Relaxed structures from a DFT study of interstitial H at the intrinsic stacking fault on (111) in AlP (F-43m)

They can include metastable forms and reference structures, such as a clean host or a free molecule. Learned potentials proposed many of the starting structures, and made any amorphous part.

A guest at one site (Al96HP96, charge +1), relaxed in r2SCAN:
193
Lattice="11.6211 -6.7095 0 0 13.4189 0 0 0 25.3224" pbc="T T T"
Al 1.937 10.072 -0.002
P 5.81 -3.353 2.363
P 9.684 -3.354 2.366
P 0 0.001 2.364
P 3.874 0.002 2.364
P 7.748 0.001 2.364
P 1.937 3.355 2.364
P 5.811 3.355 2.365
P 9.685 3.356 2.363
P 0 6.709 2.365
P 3.874 6.708 2.364
P 7.746 6.71 2.365
P 1.937 10.066 2.366
Al 7.746 -4.472 3.15
Al 7.749 2.237 3.149
Al 0 8.946 3.149
Al 3.874 8.945 3.148
Al 1.937 -1.116 3.151
Al 5.811 -1.117 3.15
Al 9.685 -1.119 3.153
Al 0 2.237 3.151
Al 3.874 2.237 3.151
Al 1.937 5.59 3.152
Al 5.81 5.59 3.152
Al 9.684 5.592 3.15
P 5.812 -1.12 5.523
P 9.686 -1.122 5.526
P 0 2.234 5.525
P 3.874 2.234 5.525
P 7.751 2.235 5.521
P 1.937 5.587 5.526
P 5.809 5.587 5.526
P 9.683 5.589 5.523
P 0 8.941 5.52
P 3.874 8.94 5.52
P 7.745 8.944 5.522
P 1.937 12.299 5.524
Al 7.748 -2.24 6.307
Al 1.937 1.116 6.308
Al 5.814 1.117 6.303
Al 9.685 1.114 6.307
Al 0.002 4.469 6.311
Al 3.873 4.469 6.311
Al 7.747 4.47 6.308
Al 1.937 7.824 6.306
Al 5.81 7.823 6.307
Al 9.682 7.827 6.303
Al 0 11.176 6.3
Al 3.875 11.176 6.3
P 7.749 -2.242 8.683
P 1.938 1.108 8.686
P 5.817 1.117 8.677
P 9.685 1.111 8.682
P 0.004 4.466 8.69
P 3.871 4.466 8.69
P 7.746 4.467 8.684
P 11.62 4.459 8.673
P 1.937 7.822 8.681
P 5.811 7.819 8.682
P 9.679 7.826 8.677
P 3.876 11.167 8.672
Al 3.887 -0.016 9.445
Al 11.611 6.695 9.446
Al 9.685 -3.359 9.474
Al 7.749 -0.006 9.471
Al 1.938 3.344 9.478
Al 9.682 3.347 9.469
Al 5.81 3.351 9.475
Al 0.002 6.706 9.471
Al 3.873 6.706 9.471
Al 7.748 6.703 9.471
Al 1.937 10.058 9.468
Al 5.814 10.055 9.467
P 3.904 -0.031 11.823
P 11.594 6.682 11.825
P 5.82 10.051 11.85
P 9.686 -3.357 11.862
P 7.748 -0.007 11.855
P 1.937 3.331 11.879
P 9.678 3.344 11.852
P 5.808 3.352 11.864
P 0.003 6.708 11.856
P 3.871 6.709 11.856
P 7.749 6.702 11.855
P 1.936 10.059 11.853
Al 1.94 1.053 12.521
Al 7.746 -2.24 12.649
Al 5.815 1.114 12.641
Al 9.682 1.112 12.643
Al 0.003 4.474 12.628
Al 3.87 4.475 12.632
Al 7.749 4.469 12.65
Al 11.614 4.455 12.638
Al 1.937 7.827 12.648
Al 5.815 7.82 12.643
Al 9.681 7.824 12.641
Al 3.884 11.159 12.635
P 1.946 0.792 14.914
P 9.678 -5.58 15.028
P 7.749 -2.227 15.032
P 11.567 -2.191 15.024
P 5.808 1.125 15.027
P 9.664 1.136 15.026
P 3.915 4.52 15.028
P 7.743 4.477 15.032
P 11.616 4.456 15.025
P 1.934 7.828 15.033
P 5.833 7.836 15.026
P 3.888 11.134 15.02
H 2.093 2.166 15.268
Al 5.831 -3.363 15.833
Al 3.961 -0.087 15.849
Al 7.746 0.005 15.831
Al 11.593 0.055 15.834
Al 5.826 3.351 15.85
Al 9.672 3.359 15.831
Al 7.748 6.707 15.833
Al 3.897 6.767 15.836
Al 1.935 10.06 15.834
Al 9.66 -3.356 15.851
Al 11.537 6.661 15.862
Al 1.925 3.874 16.021
P 5.81 -3.345 18.201
P 9.671 -3.339 18.209
P 0 0.011 18.214
P 3.873 0.006 18.204
P 7.745 0.012 18.199
P 11.618 0.014 18.204
P 5.821 3.369 18.208
P 9.685 3.366 18.2
P 3.874 6.723 18.205
P 7.749 6.72 18.201
P 1.936 10.071 18.2
P 1.934 3.378 18.273
Al 7.738 -4.467 19.004
Al 11.587 -4.464 19.008
Al 1.937 -1.118 19
Al 5.816 -1.112 19.004
Al 9.678 -1.101 19.002
Al 3.905 2.241 19.001
Al 7.756 2.244 19.002
Al 11.619 2.252 19.002
Al 1.936 5.642 19.043
Al 5.814 5.607 19.002
Al 9.677 5.598 19.006
Al 3.874 8.961 19.002
P 7.746 -4.466 21.369
P 11.62 -4.465 21.369
P 1.937 -1.112 21.364
P 5.81 -1.111 21.368
P 9.682 -1.109 21.367
P 3.873 2.243 21.364
P 7.748 2.244 21.367
P 1.936 5.608 21.394
P 5.811 5.6 21.366
P 9.683 5.599 21.369
P -0.001 8.955 21.367
P 3.874 8.955 21.367
Al 9.681 -5.585 22.163
Al 3.874 -2.229 22.16
Al 7.747 -2.23 22.161
Al 11.615 -2.228 22.165
Al 1.937 1.123 22.158
Al 5.813 1.125 22.16
Al 9.684 1.127 22.162
Al 3.879 4.48 22.162
Al 7.747 4.48 22.161
Al 1.936 7.848 22.171
Al 5.809 7.835 22.162
Al -0.001 11.19 22.16
P 9.684 -5.587 24.529
P 3.873 -2.231 24.527
P 7.747 -2.232 24.527
P 11.62 -2.233 24.53
P 1.937 1.123 24.525
P 5.811 1.123 24.527
P 9.684 1.123 24.528
P 3.874 4.476 24.528
P 7.747 4.477 24.527
P 1.937 7.835 24.535
P 5.81 7.832 24.528
P 0 11.188 24.527
Al 5.81 -3.35 25.316
Al 9.683 -3.351 25.319
Al 0 0.004 25.317
Al 3.874 0.005 25.317
Al 7.748 0.004 25.317
Al 1.937 3.358 25.317
Al 5.811 3.358 25.318
Al 9.685 3.359 25.316
Al -0.001 6.714 25.318
Al 3.874 6.713 25.318
Al 7.746 6.713 25.318

A guest at one site (Al96HP96, charge +1), relaxed in r2SCAN:
193
Lattice="11.6211 -6.7095 0 0 13.4189 0 0 0 25.3224" pbc="T T T"
P 5.81 -3.353 2.361
P 9.687 -3.355 2.368
P 0.001 0.001 2.365
P 3.874 0.001 2.365
P 7.748 0.002 2.361
P 1.937 3.356 2.365
P 5.808 3.355 2.368
P 9.685 3.356 2.361
P 0 6.71 2.361
P 3.874 6.71 2.361
P 7.748 6.711 2.361
P 1.937 10.069 2.368
Al 7.747 -4.471 3.144
Al 5.812 -1.117 3.144
Al 9.684 -1.116 3.144
Al 7.749 2.238 3.144
Al 1.937 5.594 3.144
Al 5.812 5.593 3.144
Al 9.684 5.592 3.144
Al 0 8.946 3.144
Al 3.874 8.946 3.144
Al 1.937 -1.113 3.152
Al 0.004 2.236 3.152
Al 3.871 2.236 3.152
P 7.744 -4.469 5.518
P 1.937 -1.114 5.531
P 5.811 -1.117 5.519
P 9.68 -1.115 5.518
P 0.003 2.237 5.531
P 3.872 2.237 5.531
P 7.752 2.24 5.518
P 1.937 5.593 5.519
P 5.815 5.595 5.518
P 9.684 5.592 5.519
P 0.001 8.942 5.518
P 3.874 8.942 5.518
Al 7.747 -2.235 6.304
Al 11.617 -2.229 6.294
Al 1.937 1.12 6.317
Al 5.818 1.121 6.294
Al 9.685 1.12 6.305
Al 3.879 4.48 6.294
Al 7.749 4.475 6.304
Al 11.619 4.468 6.294
Al 1.937 7.828 6.304
Al 5.811 7.829 6.305
Al 9.678 7.83 6.294
Al 3.877 11.177 6.294
P 9.667 -5.582 8.668
P 7.745 -2.234 8.681
P 11.606 -2.224 8.668
P 1.937 1.12 8.728
P 5.828 1.127 8.668
P 9.685 1.12 8.681
P 3.889 4.486 8.668
P 7.751 4.476 8.681
P 11.619 4.455 8.668
P 1.937 7.826 8.681
P 5.811 7.829 8.681
P 3.876 11.165 8.668
Al 3.918 -0.024 9.428
Al 1.937 3.407 9.428
Al 11.578 6.685 9.428
Al 5.816 -3.358 9.476
Al 9.679 -3.35 9.469
Al 7.754 0 9.476
Al 11.62 0.008 9.476
Al 5.816 3.359 9.469
Al 9.68 3.351 9.476
Al 3.876 6.717 9.476
Al 7.742 6.709 9.476
Al 1.937 10.059 9.469
P 3.936 -0.034 11.821
P 1.937 3.428 11.821
P 11.56 6.675 11.821
P 5.811 -3.355 11.858
P 9.675 -3.348 11.853
P 7.749 0.002 11.858
P 5.821 3.362 11.853
P 9.685 3.354 11.858
P -0.001 6.712 11.858
P 3.875 6.712 11.858
P 7.746 6.712 11.858
P 1.937 10.054 11.853
Al 1.937 1.12 11.953
Al 9.661 -5.569 12.659
Al 7.739 -2.23 12.661
Al 11.592 -2.226 12.659
Al 5.834 1.141 12.659
Al 9.685 1.12 12.659
Al 3.904 4.484 12.659
Al 7.756 4.479 12.661
Al 1.937 7.819 12.661
Al 5.811 7.829 12.659
Al 0.007 11.153 12.659
Al 3.867 11.153 12.659
H 1.937 1.12 13.922
P 9.678 -5.586 15.035
P 7.748 -2.235 15.038
P 11.615 -2.232 15.035
P 5.817 1.124 15.035
P 9.685 1.12 15.036
P 3.881 4.478 15.035
P 7.747 4.474 15.038
P 1.937 7.829 15.038
P 5.811 7.829 15.036
P 0.001 11.176 15.035
P 3.874 11.176 15.035
P 1.937 1.12 15.348
Al 5.817 -3.358 15.834
Al 9.681 -3.351 15.84
Al 7.755 -0.001 15.834
Al 5.815 3.358 15.84
Al 9.679 3.351 15.834
Al -0.001 6.719 15.834
Al 3.876 6.719 15.834
Al 7.74 6.708 15.834
Al 1.937 10.061 15.84
Al 3.953 -0.044 15.89
Al 1.937 3.447 15.89
Al 11.543 6.665 15.89
P 5.811 -3.354 18.202
P 9.682 -3.352 18.205
P 3.885 -0.005 18.241
P 7.748 0.001 18.202
P 1.937 3.368 18.241
P 5.813 3.357 18.205
P 9.684 3.356 18.202
P 0 6.711 18.202
P 3.874 6.711 18.202
P 7.747 6.71 18.202
P 11.611 6.705 18.241
P 1.937 10.063 18.205
Al 7.746 -4.473 18.998
Al 11.612 -4.466 19.011
Al 5.827 -1.126 19.016
Al 9.685 -1.115 18.998
Al 3.884 2.244 19.011
Al 7.749 2.236 18.998
Al 11.619 2.237 18.998
Al 1.937 5.611 19.016
Al 5.81 5.595 18.998
Al 9.669 5.584 19.016
Al 3.876 8.947 18.998
Al 1.937 12.291 19.011
P 7.748 -4.472 21.365
P 1.937 -1.118 21.374
P 5.816 -1.12 21.378
P 9.685 -1.117 21.365
P -0.001 2.239 21.374
P 3.875 2.239 21.374
P 7.748 2.237 21.365
P 1.937 5.599 21.378
P 5.81 5.593 21.365
P 9.679 5.59 21.378
P 0 8.948 21.365
P 3.875 8.948 21.365
Al 9.682 -5.59 22.161
Al 3.876 -2.237 22.16
Al 7.753 -2.238 22.162
Al 1.937 1.12 22.16
Al 5.814 1.119 22.16
Al 9.685 1.12 22.156
Al 0 4.477 22.16
Al 3.875 4.477 22.16
Al 7.742 4.471 22.162
Al 11.62 4.472 22.161
Al 1.937 7.835 22.162
Al 5.811 7.829 22.156
P 9.685 -5.59 24.529
P 3.874 -2.235 24.529
P 7.751 -2.237 24.53
P 1.937 1.12 24.528
P 5.811 1.119 24.529
P 9.685 1.12 24.524
P 0 4.474 24.529
P 3.874 4.474 24.529
P 7.745 4.472 24.53
P 1.937 7.833 24.53
P 5.811 7.829 24.524
P 0 11.184 24.529
Al 5.812 -3.354 25.312
Al 9.687 -3.355 25.318
Al 0 0.001 25.315
Al 3.874 0.001 25.315
Al 7.749 0.001 25.312
Al 1.937 3.356 25.315
Al 5.809 3.355 25.318
Al 9.684 3.356 25.312
Al 0 6.712 25.312
Al 3.874 6.712 25.312
Al 7.747 6.71 25.312
Al 1.937 10.068 25.318

A guest at one site (Al96HP96, charge +1), relaxed in r2SCAN:
193
Lattice="11.6211 -6.7095 0 0 13.4189 0 0 0 25.3224" pbc="T T T"
Al 5.818 -3.357 0.002
Al 9.685 -3.351 0.001
Al 0.002 0.002 0.001
Al 3.878 0.001 0.001
Al 1.94 3.359 0.001
Al 5.807 3.353 0.002
Al 9.684 3.354 0.001
Al 0.002 6.718 0.002
Al 7.747 6.71 0.001
Al 1.941 10.064 0.001
P 5.816 -3.355 2.37
P 9.686 -3.353 2.37
P 0.002 0.002 2.37
P 3.876 0.001 2.37
P 7.749 0.002 2.363
P 1.939 3.357 2.37
P 5.809 3.354 2.37
P 9.686 3.356 2.37
P 0.002 6.715 2.37
P 3.876 6.711 2.363
P 7.749 6.711 2.37
P 1.939 10.066 2.37
Al 7.752 -4.473 3.159
Al 1.939 -1.117 3.156
Al 5.814 -1.117 3.152
Al 9.686 -1.115 3.152
Al 0.002 2.238 3.156
Al 3.873 2.237 3.159
Al 7.748 2.237 3.152
Al 1.939 5.594 3.152
Al 5.811 5.592 3.152
Al 9.686 5.593 3.156
Al 3.877 8.946 3.152
Al 0.002 8.95 3.159
P 7.752 -4.473 5.532
P 1.938 -1.117 5.529
P 5.813 -1.116 5.523
P 9.685 -1.116 5.523
P 0.002 2.238 5.529
P 3.873 2.236 5.532
P 7.749 2.237 5.523
P 1.939 5.593 5.523
P 5.812 5.593 5.523
P 9.686 5.593 5.529
P 3.876 8.947 5.523
P 0.002 8.951 5.532
Al 9.689 -5.591 6.316
Al 3.878 -2.236 6.305
Al 7.749 -2.234 6.307
Al 1.936 1.118 6.316
Al 5.814 1.12 6.307
Al 9.686 1.119 6.307
Al 0.002 4.477 6.305
Al 3.876 4.476 6.307
Al 7.747 4.473 6.305
Al 1.939 7.828 6.307
Al 5.811 7.829 6.307
Al 0.002 11.188 6.316
P 9.688 -5.591 8.696
P 3.879 -2.237 8.678
P 7.747 -2.233 8.68
P 1.937 1.119 8.696
P 5.816 1.121 8.68
P 9.685 1.116 8.68
P 0.002 4.479 8.678
P 3.878 4.477 8.68
P 7.746 4.472 8.678
P 1.94 7.826 8.68
P 5.809 7.83 8.68
P 0.002 11.186 8.696
Al 5.815 -3.354 9.472
Al 9.685 -3.345 9.462
Al 0.002 0.002 9.487
Al 3.883 -0.002 9.462
Al 7.749 0.002 9.474
Al 1.94 3.365 9.462
Al 5.81 3.355 9.472
Al 9.679 3.351 9.462
Al 0.002 6.714 9.472
Al 3.876 6.711 9.474
Al 7.742 6.708 9.462
Al 1.946 10.061 9.462
P 9.685 -3.333 11.842
P 3.894 -0.008 11.842
P 9.669 3.345 11.842
P 1.94 3.377 11.842
P 7.731 6.701 11.842
P 1.956 10.055 11.842
P 5.817 -3.356 11.856
P 0.002 0.001 11.908
P 7.749 0.001 11.857
P 5.808 3.353 11.856
P 0.002 6.716 11.856
P 3.876 6.711 11.857
Al 9.64 -5.563 12.6
Al 3.883 -2.239 12.641
Al 7.746 -2.23 12.65
Al 1.985 1.146 12.6
Al 5.818 1.12 12.65
Al 9.684 1.114 12.65
Al 0.002 4.483 12.641
Al 3.879 4.479 12.65
Al 7.742 4.47 12.641
Al 1.941 7.824 12.65
Al 5.807 7.83 12.65
Al 0.002 11.13 12.6
P 9.624 -5.554 14.992
P 3.889 -2.243 15.023
P 7.752 -2.234 15.033
P 5.812 1.117 15.033
P 9.684 1.121 15.033
P 2.001 1.156 14.992
P 0.002 4.49 15.023
P 3.873 4.476 15.033
P 7.736 4.467 15.023
P 1.941 7.831 15.033
P 5.813 7.827 15.033
P 0.002 11.112 14.992
Al 0.002 0.002 15.101
Al 5.824 -3.36 15.829
Al 9.698 -3.321 15.826
Al 3.897 -0.025 15.826
Al 7.749 0.002 15.827
Al 5.801 3.35 15.829
Al 1.927 3.388 15.826
Al 9.653 3.35 15.826
Al 0.002 6.724 15.829
Al 3.876 6.711 15.827
Al 7.728 6.685 15.826
Al 1.972 10.06 15.826
H 0.001 0.002 17.084
P 5.813 -3.354 18.198
P 9.681 -3.35 18.196
P 3.881 0.004 18.196
P 7.749 0.002 18.198
P 1.944 3.359 18.196
P 5.812 3.356 18.198
P 9.686 3.351 18.196
P 0.002 6.712 18.198
P 3.876 6.711 18.198
P 7.744 6.714 18.196
P 1.939 10.06 18.196
P 0.002 0.002 18.509
Al 7.745 -4.469 19
Al 5.82 -1.119 18.996
Al 9.685 -1.109 18.996
Al 3.879 2.24 19
Al 7.743 2.233 18.996
Al 1.94 5.6 18.996
Al 5.805 5.59 18.996
Al 0.002 8.943 19
Al 3.882 8.943 18.996
Al 2.016 -1.161 19.056
Al 0.002 2.327 19.056
Al 9.609 5.548 19.056
P 7.748 -4.471 21.365
P 1.949 -1.123 21.407
P 5.813 -1.117 21.365
P 9.686 -1.116 21.365
P 3.877 2.239 21.365
P 7.748 2.238 21.365
P 0.002 2.25 21.407
P 1.938 5.594 21.365
P 5.812 5.592 21.365
P 9.676 5.587 21.407
P 0.002 8.946 21.365
P 3.876 8.947 21.365
Al 9.676 -5.584 22.175
Al 3.891 -2.244 22.179
Al 7.75 -2.233 22.16
Al 1.949 1.125 22.175
Al 5.813 1.118 22.16
Al 9.684 1.12 22.16
Al 0.002 4.493 22.179
Al 3.875 4.476 22.16
Al 7.734 4.465 22.179
Al 1.941 7.829 22.16
Al 5.812 7.828 22.16
Al 0.002 11.173 22.175
P 9.685 -5.589 24.538
P 3.881 -2.238 24.542
P 7.75 -2.235 24.527
P 1.94 1.121 24.538
P 5.812 1.119 24.527
P 9.686 1.121 24.527
P 0.002 4.481 24.542
P 3.875 4.474 24.527
P 7.744 4.471 24.542
P 1.939 7.83 24.527
P 5.813 7.828 24.527
P 0.002 11.182 24.538
Al 7.749 0.002 25.317
Al 3.876 6.711 25.317
